Relaxed point defects in NbMnIr (Imma)

Each is one defect in a periodic cell, named by the atoms that it adds and removes. Nearby atoms may have rearranged, and its site needn't be the most stable one. Unless it was free, the lattice is the bulk crystal's, which may come from another functional.

One Ir vacancy (Ir15Mn16Nb16), relaxed in r2SCAN:
47
Lattice="9.7326 0 0 -4.8663 5.2678 -7.0807 4.8663 5.2678 7.0807" pbc="T T T"
Mn -1.226 6.575 -5.312
Mn 1.226 6.575 -5.312
Nb 4.866 3.871 -4.391
Nb 0 4.001 -4.432
Ir 2.483 5.27 -3.572
Ir 7.25 5.27 -3.573
Ir -2.433 2.634 -3.54
Ir 2.433 2.634 -3.54
Nb 0 6.601 -2.652
Nb 4.866 6.589 -2.662
Mn 3.651 3.949 -1.764
Mn 6.082 3.949 -1.764
Mn -1.225 4 -1.797
Mn 1.225 4 -1.797
Mn 1.194 9.235 -1.691
Mn 8.539 9.235 -1.691
Nb 2.479 1.412 -0.911
Nb 7.253 1.412 -0.911
Nb 2.436 6.569 -0.905
Nb 7.297 6.569 -0.905
Ir 0 2.545 -0.133
Ir 4.866 0 0
Ir 4.866 2.63 0.007
Ir 0 5.268 0
Ir 4.866 5.268 0
Ir 4.866 7.905 -0.007
Ir 9.733 7.99 0.133
Nb 2.436 3.967 0.905
Nb 7.297 3.967 0.905
Nb 2.479 9.124 0.911
Nb 7.254 9.124 0.911
Mn 1.194 1.301 1.691
Mn 8.538 1.301 1.691
Mn 8.508 6.535 1.797
Mn 10.957 6.535 1.797
Mn 3.651 6.586 1.764
Mn 6.082 6.587 1.764
Nb 4.866 3.946 2.662
Nb 9.733 3.935 2.652
Ir 2.433 2.634 3.54
Ir 7.299 2.634 3.54
Ir 2.482 5.266 3.573
Ir 7.25 5.266 3.572
Nb 9.732 6.534 4.432
Nb 4.866 6.665 4.391
Mn 8.506 3.96 5.312
Mn 10.959 3.96 5.312
